Relaxed structures: amorphous Ti50Y50

A learned potential made each cell by melting and quenching, and DFT then relaxed it at 0 K.

A cell of the glass, with its volume free (Ti50Y50), relaxed in r2SCAN:
100
Lattice="13.5987 0 0 0 13.5987 0 0 0 13.5987" pbc="T T T"
Ti 7.548 4.789 0.041
Ti 10.246 0.068 0.229
Ti 6.057 2.524 0.427
Ti 11.904 5.302 0.665
Y 6.06 7.513 0.719
Ti 11.652 8.557 1.247
Ti 10.972 11.343 1.238
Y 7.621 12.454 1.242
Ti 1.598 11.979 1.344
Ti 1.622 9.284 1.393
Ti 8.697 1.803 1.518
Y 4.471 0.274 1.632
Y 3.047 3.558 1.559
Y 4.674 10.514 1.666
Ti 12.661 0.008 1.768
Ti 0.683 5.834 1.838
Ti 9.427 4.326 1.874
Ti 13.568 3.441 1.972
Ti 11.292 2.286 2.44
Ti 13.188 10.726 2.51
Y 3.34 6.894 2.677
Y 8.816 7.309 2.697
Y 6.305 4.604 2.881
Ti 10.029 13.432 3.057
Y 1.535 0.626 3.578
Y 13.538 8.085 3.722
Y 11.496 5.253 3.799
Y 6.891 1.307 3.915
Y 10.411 10.026 3.948
Y 2.387 10.559 4.118
Ti 9.547 2.555 4.191
Y 5.756 8.342 4.381
Y 7.304 11.277 4.448
Ti 4.468 12.747 4.422
Y 4.008 2.398 4.851
Y 1.418 4.926 4.872
Y 12.394 12.636 4.86
Y 12.503 2.387 5.191
Y 8.51 5.105 5.691
Y 2.667 7.946 6.288
Y 8.499 8.424 6.267
Y 4.988 5.2 6.354
Y 11.701 7.595 6.395
Ti 4.721 10.725 6.364
Y 9.218 13.234 6.473
Y 2.238 12.795 6.642
Ti 6.947 2.668 6.701
Y 0.05 10.266 7.047
Y 5.383 0.055 7.106
Y 1.514 2.322 7.136
Ti 10.614 10.554 7.114
Y 9.985 2.707 7.607
Y 12.529 0.112 8.005
Ti 2.321 5.303 8.042
Y 5.665 7.942 8.044
Y 12.664 4.702 8.169
Y 7.464 10.837 8.305
Ti 0.465 7.477 8.536
Ti 7.329 4.254 8.586
Y 4.382 2.73 8.888
Y 9.632 6.618 8.939
Y 3.017 10.328 8.948
Ti 11.642 9.055 9.211
Ti 10.181 11.844 9.405
Y 7.641 1.031 9.5
Ti 2.961 7.553 9.494
Ti 5.372 12.372 9.992
Y 2.561 13.507 9.964
Ti 4.297 5.502 10.172
Y 13.294 11.449 10.324
Y 0.613 2.576 10.427
Ti 9.09 4.012 10.415
Ti 1.389 5.657 10.476
Ti 9.082 9.471 10.594
Ti 12.407 6.629 10.75
Y 10.766 1.104 10.886
Ti 0.669 8.643 10.911
Y 6.899 6.539 10.956
Y 5.657 9.557 11.295
Ti 6.43 3.437 11.417
Ti 7.855 11.886 11.36
Ti 11.708 4.149 11.534
Ti 4.904 1.216 11.692
Ti 3.401 3.542 11.767
Ti 11.571 9.016 11.985
Ti 10.48 11.509 12.072
Y 2.635 10.795 12.352
Ti 7.604 0.954 12.528
Y 9.793 6.558 12.531
Ti 5.352 12.44 12.622
Y 2.947 7.076 12.763
Ti 12.645 13.054 12.8
Ti 9.535 3.164 12.893
Ti 0.706 4.547 13.019
Y 1.733 0.978 13.235
Ti 5.079 4.951 13.261
Ti 13.505 7.377 13.273
Ti 13.338 10.34 13.386
Ti 12.239 2.31 13.45
Y 8.63 9.562 13.579

A cell of the glass, with its volume free (Ti50Y50), relaxed in r2SCAN:
100
Lattice="13.6227 0 0 0 13.6227 0 0 0 13.6227" pbc="T T T"
Ti 4.461 6.281 0.133
Y 10.523 1.461 0.223
Y 9.892 7.349 0.344
Ti 2.341 7.52 0.315
Y 2.967 2.704 0.571
Y 1.868 10.475 0.691
Ti 8.049 12.671 0.738
Ti 13.43 3.033 0.932
Y 7.143 9.667 0.864
Ti 6.947 6.537 1.229
Ti 5.704 1.212 1.633
Ti 8.026 2.639 1.585
Ti 13.273 5.712 1.599
Ti 5.65 4.077 1.771
Y 0.777 0.026 1.907
Ti 4.33 8.569 1.859
Ti 9.986 9.859 2.281
Ti 0.85 8.062 2.54
Ti 10.293 12.518 2.459
Y 10.771 4.579 2.579
Y 2.519 5.329 2.558
Ti 12.753 10.174 2.566
Y 5.139 11.886 2.601
Ti 7.946 0.28 3.038
Ti 11.739 7.802 3.138
Ti 11.8 1.204 3.223
Ti 0.455 2.976 3.262
Ti 7.795 4.808 3.268
Ti 5.436 6.365 3.365
Ti 7.994 11.338 3.503
Y 3.45 1.138 3.826
Ti 5.979 9.059 3.796
Y 8.59 7.596 3.865
Ti 6.641 2.408 3.965
Y 2.072 11.046 4.113
Ti 12.707 12.349 4.146
Ti 9.295 2.52 4.181
Ti 4.473 3.96 4.317
Ti 11.143 10.165 4.827
Y 13.588 5.793 4.934
Ti 13.569 8.847 4.909
Ti 0.365 0.991 5.013
Y 3.094 7.824 4.954
Y 9.888 13.168 5.334
Ti 1.914 3.474 5.401
Ti 9.389 4.901 5.601
Y 11.876 2.998 5.843
Ti 6.13 7.349 5.823
Ti 6.633 4.47 5.934
Y 6.498 13.517 5.853
Y 10.988 7.393 6.274
Y 8.169 9.966 6.251
Y 4.918 10.618 6.279
Ti 4.155 5.39 6.508
Ti 13.574 11.076 6.503
Y 2.452 13.113 6.716
Y 4.344 2.408 7.052
Ti 2.28 10.099 7.264
Y 12.156 13.586 7.442
Y 8.7 2.606 7.733
Y 0.821 2.428 8.063
Y 1.643 5.475 8.095
Y 8.161 6.852 8.133
Y 0.032 8.223 8.145
Y 10.875 10.295 8.282
Y 4.433 7.914 8.541
Y 11.669 4.895 8.652
Y 8.807 12.841 8.705
Y 5.923 4.547 9.091
Ti 0.462 10.919 9.195
Y 6.886 10.192 9.543
Ti 0.931 13.478 9.494
Y 3.703 11.778 9.745
Y 6.283 0.876 9.966
Y 11.282 1.779 10.182
Y 10.605 7.609 10.431
Ti 12.176 12.407 10.439
Y 3.11 2.015 10.62
Ti 8.951 4.874 10.554
Ti 0.388 3.822 10.794
Y 3.118 5.607 10.953
Ti 13.523 6.308 10.957
Y 1.799 8.76 11.003
Ti 12.555 9.894 11.086
Ti 8.573 2.641 11.406
Ti 0.945 11.757 11.607
Y 7.102 7.108 11.704
Ti 8.926 13.565 11.736
Y 9.404 10.493 12.038
Ti 6.655 12.133 12.097
Y 0.32 1.049 12.286
Y 5.809 3.855 12.359
Y 4.625 9.459 12.364
Y 11.528 4.596 12.548
Ti 6.902 1.184 12.965
Ti 1.161 5.066 13.126
Y 3.812 13.106 13.055
Ti 8.52 4.667 13.437
Y 12.97 8.272 13.551
Y 12.023 11.94 13.618

A cell of the glass, with its volume free (Ti50Y50), relaxed in r2SCAN:
100
Lattice="13.6172 0 0 0 13.6172 0 0 0 13.6172" pbc="T T T"
Ti 4.336 1.695 0.381
Y 11.14 2.14 0.484
Ti 4.81 4.28 0.501
Ti 13.456 12.316 0.519
Ti 7.095 2.315 0.681
Ti 13.454 4.346 0.743
Y 5.218 10.571 0.656
Ti 11.42 6.04 1.193
Y 2.739 12.875 1.246
Ti 10.378 8.728 1.501
Ti 7.903 7.596 1.617
Ti 9.213 4.005 1.745
Ti 5.763 0.06 2.022
Ti 2.719 8.026 1.973
Ti 11.27 11.451 1.974
Y 8.838 13.593 1.993
Ti 6.822 5.164 2.144
Ti 5.181 7.457 2.266
Ti 3.253 5.268 2.499
Y 0.64 10.2 2.454
Y 1.484 2.612 2.795
Y 12.7 0.424 2.931
Ti 4.59 2.707 2.962
Ti 11.808 4.01 2.975
Ti 9.741 6.385 3.201
Y 0.283 6.257 3.251
Ti 7.338 2.35 3.392
Y 7.99 10.057 3.357
Ti 10.111 2.248 3.696
Y 4.096 10.192 3.761
Ti 6.943 6.976 4.204
Y 11.829 8.869 4.302
Ti 5.446 4.883 4.355
Y 3.418 13.576 4.37
Ti 8.359 4.369 4.522
Ti 3.447 7.082 4.543
Y 6.695 12.962 4.729
Y 10.328 12.368 4.826
Ti 3.17 4.006 4.948
Ti 1.216 8.777 5.116
Y 0.324 12.01 5.34
Y 12.535 2.451 5.676
Y 11.161 5.549 5.936
Y 9.059 8.202 5.936
Y 5.606 2.392 6.028
Y 8.928 1.644 6.342
Y 0.93 5.163 6.36
Ti 2.743 10.672 6.533
Y 5.531 8.85 6.596
Y 2.017 1.494 6.782
Ti 13.139 7.668 7.22
Ti 2.483 7.842 7.177
Y 7.718 5.482 7.341
Y 8.141 11.575 7.303
Y 4.474 5.431 7.35
Ti 0.706 9.941 7.603
Y 11.299 10.133 7.58
Y 4.712 12.466 7.587
Y 11.975 13.467 7.874
Ti 1.601 12.385 8.471
Ti 13.313 2.842 8.629
Ti 10.666 7.186 8.633
Y 10.148 3.766 8.796
Ti 12.767 5.578 8.859
Ti 2.336 3.743 8.976
Y 4.602 1.732 9.142
Y 8.196 8.746 9.194
Y 3.249 9.795 9.509
Y 7.786 0.772 9.67
Ti 1.499 1.376 9.873
Y 5.433 7.084 9.893
Ti 6.829 3.875 10.008
Y 1.952 6.488 10.056
Y 13.173 8.708 10.138
Y 9.911 11.563 10.398
Ti 8.481 5.751 10.748
Y 6.353 11.237 10.732
Y 11.569 1.45 10.852
Y 13.402 11.985 11.003
Ti 0.646 3.774 11.148
Ti 4.185 4.672 11.326
Y 3.367 13.017 11.39
Ti 3.037 2.46 11.659
Y 11.555 5.008 11.718
Ti 6.056 2.368 11.844
Y 10.464 8.372 11.913
Ti 8.721 3.259 12.074
Ti 8.975 0.415 12.482
Y 7.104 8.152 12.483
Ti 6.786 4.951 12.847
Y 1.956 10.07 12.893
Y 3.873 7.09 12.997
Ti 11.127 12.639 13.039
Ti 6.237 13.519 12.964
Y 0.707 1.403 13.105
Y 0.248 7.178 13.28
Ti 9.156 5.95 13.369
Ti 2.249 4.382 13.545
Ti 12.32 10.094 13.582
Y 8.609 10.95 13.582

A cell of the glass, with its volume free (Ti50Y50), relaxed in r2SCAN:
100
Lattice="13.6088 0 0 0 13.6088 0 0 0 13.6088" pbc="T T T"
Y 8.014 12.221 0.131
Y 0.779 12.355 0.065
Ti 7.24 5.649 0.388
Y 11.621 10.14 0.412
Ti 3.048 10.062 0.575
Ti 7.505 2.927 0.815
Y 12.822 5.516 1.035
Y 2.406 4.533 1.11
Ti 5.924 8.227 1.091
Ti 5.397 11.042 1.724
Y 11.376 0.738 1.795
Ti 3.204 7.621 1.805
Y 4.999 1.002 1.909
Y 1.518 1.389 1.88
Ti 5.109 5.64 1.979
Y 9.895 4.218 2.146
Ti 2.996 12.241 2.298
Y 0.378 8.979 2.412
Y 10.543 7.762 2.831
Ti 7.69 9.677 2.753
Y 8.168 0.671 2.906
Ti 7.311 6.907 2.978
Y 10.099 11.454 3.325
Ti 5.369 8.89 3.529
Y 0.045 12.222 3.527
Y 12.965 3.191 3.828
Y 6.86 3.812 3.849
Y 1.329 6.094 3.943
Y 3.356 3.2 4.128
Y 2.731 9.873 4.431
Y 6.067 11.962 4.447
Ti 9.727 2.736 4.753
Ti 9.248 5.578 4.951
Ti 11.967 5.89 5.078
Y 4.741 6.413 5.09
Ti 7.602 7.931 5.167
Y 3.037 13.397 5.188
Y 11.572 0.396 5.359
Ti 13.291 8.623 5.501
Ti 8.652 0.044 5.793
Ti 10.5 7.975 5.882
Ti 11.631 10.599 5.855
Y 5.926 1.482 6.24
Y 8.485 10.743 6.346
Ti 5.73 9.25 6.467
Ti 11.728 3.429 6.59
Ti 1.932 7.319 6.591
Ti 0.598 4.748 6.745
Y 0.78 1.679 6.817
Y 0.642 11.692 6.918
Y 3.426 4.054 7.298
Ti 5.031 12.077 7.316
Ti 10.217 5.551 7.431
Ti 3.315 9.732 7.42
Ti 12.778 6.981 7.536
Y 7.048 4.771 7.563
Y 9.15 2.131 7.833
Y 8.239 8.008 8.091
Ti 0.591 9.023 8.225
Ti 7.444 13.033 8.309
Ti 11.331 9.23 8.393
Y 10.841 12.454 8.411
Y 4.698 7.197 8.616
Y 3.674 1.027 8.734
Ti 12.431 4.867 8.99
Ti 1.397 6.194 8.985
Ti 5.441 10.247 9.036
Ti 2.938 11.625 9.066
Ti 1.146 3.34 9.257
Ti 6.58 1.793 9.66
Y 11.899 2.003 9.665
Ti 10.513 6.897 9.932
Ti 9.544 4.362 10.013
Y 0.831 0.233 10.188
Y 8.425 10.653 10.232
Y 4.711 4.173 10.326
Ti 12.894 7.611 10.289
Ti 5.532 12.771 10.378
Y 2.763 8.871 10.539
Ti 8.228 0.025 10.651
Y 13.506 10.792 10.672
Y 7.49 6.737 11.047
Ti 10.873 9.352 11.169
Ti 12.076 5.085 11.503
Ti 2.973 11.812 11.57
Y 1.537 4.849 11.691
Ti 7.374 3.679 11.818
Y 11.062 12.676 11.949
Y 3.18 1.583 12.243
Y 5.589 10.046 12.195
Ti 6.335 1.129 12.498
Y 9.61 1.9 12.487
Ti 9.581 4.945 12.665
Y 4.402 6.577 12.689
Ti 11.179 7.239 12.666
Y 13.103 2.387 12.933
Y 0.8 8.049 12.963
Y 8.69 8.683 13.511
Ti 4.157 12.506 13.497
Ti 5.196 3.624 13.566

A cell of the glass, with its volume free (Ti50Y50), relaxed in r2SCAN:
100
Lattice="13.6084 0 0 0 13.6084 0 0 0 13.6084" pbc="T T T"
Ti 5.96 10.501 0.082
Ti 8.063 0.547 0.259
Y 9.83 2.927 0.336
Y 11.027 13.125 0.707
Y 0.669 10.647 0.754
Ti 3.649 12 0.775
Y 1.233 0.451 0.852
Ti 12.335 8.144 1.084
Ti 6.873 8.141 1.428
Ti 5.802 13.435 1.548
Ti 9.613 8.66 1.622
Ti 4.229 9.069 1.588
Y 6.305 2.987 1.709
Y 4.386 5.915 1.778
Y 10.851 5.613 1.944
Y 0.941 4.576 1.989
Ti 1.598 7.924 2.011
Y 8.295 11.446 2.17
Ti 3.427 1.994 2.289
Y 12.054 2.144 2.845
Ti 5.26 11.226 3.01
Y 8.756 0.969 3.215
Y 7.583 5.844 3.229
Y 11.436 10.526 3.335
Ti 3.345 13.158 3.263
Ti 2.621 10.701 3.368
Ti 13.184 7.023 3.568
Y 0.252 12.87 3.809
Ti 5.514 0.734 4.041
Ti 4.112 3.505 4.02
Ti 0.76 9.345 4.339
Y 7.465 9.19 4.384
Y 4.336 8.565 4.615
Y 1.298 2.42 4.741
Y 9.749 3.879 4.72
Y 2.177 6.191 4.795
Y 10.441 7.489 4.753
Ti 12.601 4.964 4.969
Ti 5.198 5.523 5
Ti 11.13 13.352 5.301
Ti 4.468 11.788 5.495
Y 6.843 2.953 5.556
Ti 3.433 0.698 5.741
Y 7.498 12.736 5.911
Ti 12.769 11.301 6.021
Ti 12.179 2.635 6.061
Ti 1.879 11.985 6.225
Y 7.724 6.545 6.734
Ti 13.571 0.252 6.79
Ti 4.201 3.33 6.826
Y 13.197 7.569 6.775
Y 9.775 10.177 6.798
Y 9.506 1.68 7.445
Y 2.682 9.33 7.366
Y 1.233 4.412 7.618
Y 10.632 4.934 7.628
Ti 5.321 1.066 7.658
Y 4.283 6.33 7.788
Y 6.243 9.893 7.873
Ti 2.436 1.407 8.075
Ti 3.921 12.297 8.129
Y 11.159 12.758 8.346
Y 13.261 10.189 8.719
Y 6.928 3.719 8.784
Ti 1.349 12.797 9.089
Y 12.766 2.301 9.283
Ti 1.616 7.369 9.493
Y 10.574 7.707 9.506
Y 7.195 13.003 9.545
Ti 3.825 3.108 9.604
Ti 12.894 5.754 9.671
Y 7.348 7.179 10.171
Ti 2.132 10.28 10.237
Ti 4.276 8.501 10.27
Ti 4.26 0.515 10.363
Y 9.924 10.674 10.552
Ti 1.392 4.486 10.658
Ti 4.628 11.248 10.671
Ti 1.836 1.548 10.803
Y 9.985 4.555 10.868
Y 4.593 5.493 10.952
Ti 6.875 10.108 11.002
Y 9.78 0.883 11.177
Y 13 12.438 11.47
Y 13.164 8.71 11.701
Y 6.494 2.396 11.799
Ti 2.505 12.614 11.853
Ti 5.783 12.928 12.44
Y 13.074 2.385 12.646
Y 2.224 6.997 12.684
Ti 8.271 8.995 12.721
Ti 3.302 9.826 12.651
Ti 8.408 11.807 12.691
Y 12.735 5.551 12.836
Ti 10.393 7.429 12.921
Ti 5.391 7.958 12.918
Y 2.94 3.573 13.017
Y 7.656 5.669 13.219
Ti 4.014 0.961 13.304
Ti 10.957 10.11 13.435

A cell of the glass, with its volume free (Ti50Y50), relaxed in r2SCAN:
100
Lattice="13.5944 0 0 0 13.5944 0 0 0 13.5944" pbc="T T T"
Ti 8.363 8.647 0.009
Ti 6.627 6.312 0.057
Ti 4.072 10.7 0.277
Y 1.786 1.653 0.445
Ti 4.745 0.033 0.531
Y 10.85 1.634 0.517
Y 0.789 5.24 0.507
Ti 8.008 0.423 0.609
Y 12.925 12.633 0.577
Y 7.04 11.303 0.671
Ti 9.212 6.784 1.202
Y 0.88 9.417 1.197
Y 3.688 7.445 1.395
Ti 6.191 2.193 1.676
Ti 9.439 4.294 2.106
Ti 11.534 6.185 2.106
Ti 6.537 8.137 2.085
Y 11.024 9.351 2.141
Ti 2.601 12.286 2.084
Y 12.584 3.394 2.495
Y 9.972 12.621 2.574
Y 3.34 3.885 2.832
Ti 8.66 1.673 2.939
Y 6.502 5.065 2.861
Ti 6.464 13.467 2.894
Ti 3.883 0.962 3.138
Ti 1.088 0.535 3.156
Y 4.852 10.642 3.212
Y 8.142 10.221 3.704
Y 0.766 6.351 3.873
Y 13.373 11.552 4.049
Y 9.051 6.819 4.23
Y 11.744 1.071 4.494
Y 2.2 9.312 4.574
Ti 9.643 3.556 4.839
Ti 11.75 5.303 4.831
Ti 2.743 12.535 4.771
Y 6.412 2.435 4.898
Y 4.052 6.555 4.875
Y 1.082 2.836 5.169
Y 12.191 8.376 5.329
Ti 8.91 0.6 5.36
Y 6.065 8.931 5.796
Y 10.411 11.509 5.904
Y 6.154 12.522 5.945
Ti 3.551 1.012 6.075
Ti 4.087 3.738 6.374
Ti 11.742 3.386 6.665
Y 6.839 5.536 6.788
Ti 1.882 5.147 6.867
Ti 10.049 5.414 6.908
Y 0.711 13.554 6.989
Ti 1.314 7.718 7.178
Y 9.405 8.682 7.164
Y 3.316 10.55 7.303
Ti 12.758 5.893 7.399
Y 13.518 10.475 7.538
Y 8.693 2.568 7.687
Y 11.229 0.41 7.799
Ti 2.464 2.44 7.997
Y 5.479 1.641 8.327
Y 4.258 7.21 8.308
Ti 3.131 13.268 8.613
Y 8.28 12.416 8.671
Ti 6.741 9.516 8.915
Y 13.379 3.099 9.19
Ti 8.458 6.924 9.174
Ti 5.401 11.96 9.156
Ti 3.728 4.316 9.333
Ti 1.353 5.973 9.355
Y 11.793 7.772 9.504
Y 11.155 11.074 9.65
Ti 1.169 8.662 9.821
Y 10.426 4.505 9.965
Y 6.803 4.412 10.132
Ti 1.925 11.22 10.091
Ti 4.434 9.719 10.373
Ti 6.439 7.393 10.774
Ti 8.714 9.104 10.849
Y 13.529 13.574 10.78
Y 10.119 1.143 10.887
Y 3.04 1.433 10.884
Ti 6.795 11.089 11.225
Ti 13.031 5.392 11.308
Ti 1.761 4.015 11.389
Y 6.562 0.694 11.472
Ti 4.182 12.199 11.553
Y 3.522 6.521 11.691
Ti 13.468 10.234 11.819
Ti 8.795 6.472 11.854
Ti 2.459 9.431 12.119
Ti 12.84 2.985 12.189
Ti 0.631 7.554 12.222
Y 11.294 7.989 12.712
Y 9.96 11.595 12.667
Ti 5.745 8.852 12.896
Y 8.216 3.435 13.048
Y 4.639 3.549 12.96
Ti 1.901 11.959 12.963
Ti 11.004 4.769 13.354
